Relaxed structures: P63/mcm Nb5N6(0001) on Fm-3m Rh(111)

1 cell of Nb5N6(0001) on 4 of Rh(111), with [2-1-10] along [10-1]; the film is strained by +3.2% and +3.2% in the plane and −2.1% along its normal. The learned potential PET-MAD placed the film on the substrate, for up to three pairs of terminations. DFT then relaxed up to 6 Å on each side of the interface, with the rest of the substrate held and the rest of the film rigid, and the same atoms of each slab alone.

The interface (18 N, 15 Nb and 24 Rh atoms), relaxed in r2SCAN+rVV10:
57
Lattice="5.3662 0 0 -2.6831 4.6473 0 0 0 40.96" pbc="T T F"
Rh 1.344 0.774 6.595
Rh 4.027 0.774 6.595
Rh 0.002 3.098 6.595
Rh 2.685 3.098 6.595
Rh 0.001 1.547 8.734
Rh 2.684 1.547 8.734
Rh -1.341 3.871 8.734
Rh 1.342 3.871 8.734
Rh 0.006 0.005 10.896
Rh 2.689 0.005 10.896
Rh -1.336 2.328 10.896
Rh 1.347 2.328 10.896
Rh 1.349 0.774 13.103
Rh 4.031 0.775 13.067
Rh 0.004 3.1 13.105
Rh 2.69 3.099 13.104
Rh -0.011 1.541 15.252
Rh 2.703 1.537 15.257
Rh -1.335 3.871 15.294
Rh 1.351 3.887 15.257
Rh 1.337 2.321 17.373
Rh 0.002 0.001 17.452
Rh 4.026 2.319 17.456
Rh 0.008 4.646 17.456
Nb 1.438 2.373 19.756
N 0.612 0.904 20.806
N 3.129 2.391 20.803
N 0.577 3.826 20.802
Nb 2.394 0.769 22.054
Nb -0.428 2.348 22.053
Nb 2.349 4 22.055
N 0.587 0.823 23.378
N 3.206 2.407 23.379
N 0.525 3.888 23.378
Nb 1.436 2.374 24.461
Nb -1.242 3.918 24.632
N 2.267 0.828 25.827
N -0.307 2.422 25.829
N 2.359 3.858 25.828
Nb 0.5 0.811 27.135
Nb 3.26 2.336 27.134
Nb 0.56 3.964 27.136
N 2.269 0.827 28.443
N -0.307 2.424 28.442
N 2.358 3.857 28.442
Nb 1.441 2.366 29.68
Nb -1.245 3.916 29.682
N 0.603 0.833 30.924
N 3.187 2.41 30.927
N 0.531 3.857 30.926
Nb 2.386 0.755 32.217
Nb -0.426 2.355 32.217
Nb 2.365 3.99 32.216
N 0.593 0.875 33.537
N 3.156 2.379 33.537
N 0.577 3.848 33.542
Nb 1.442 2.365 34.378

The strained slab of P63/mcm Nb5N6(0001) alone (18 N and 15 Nb atoms), relaxed in r2SCAN+rVV10:
33
Lattice="5.3662 0 0 -2.6831 4.6473 0 0 0 28" pbc="T T F"
Nb 1.413 2.356 6.722
N 0.572 0.865 7.599
N 3.123 2.376 7.6
N 0.542 3.829 7.599
Nb 2.37 0.747 8.918
Nb -0.464 2.335 8.915
Nb 2.331 3.995 8.916
N 0.571 0.825 10.216
N 3.153 2.397 10.216
N 0.504 3.849 10.216
Nb 1.404 2.35 11.385
Nb -1.278 3.895 11.507
N 2.24 0.816 12.692
N -0.334 2.409 12.694
N 2.332 3.846 12.693
Nb 0.473 0.799 14
Nb 3.233 2.323 13.999
Nb 0.533 3.952 14.001
N 2.242 0.815 15.308
N -0.334 2.411 15.307
N 2.332 3.844 15.307
Nb 1.415 2.353 16.545
Nb -1.272 3.903 16.547
N 0.576 0.82 17.789
N 3.16 2.398 17.792
N 0.504 3.844 17.791
Nb 2.359 0.743 19.082
Nb -0.452 2.342 19.082
Nb 2.339 3.978 19.081
N 0.566 0.863 20.402
N 3.129 2.367 20.402
N 0.55 3.835 20.407
Nb 1.415 2.353 21.243
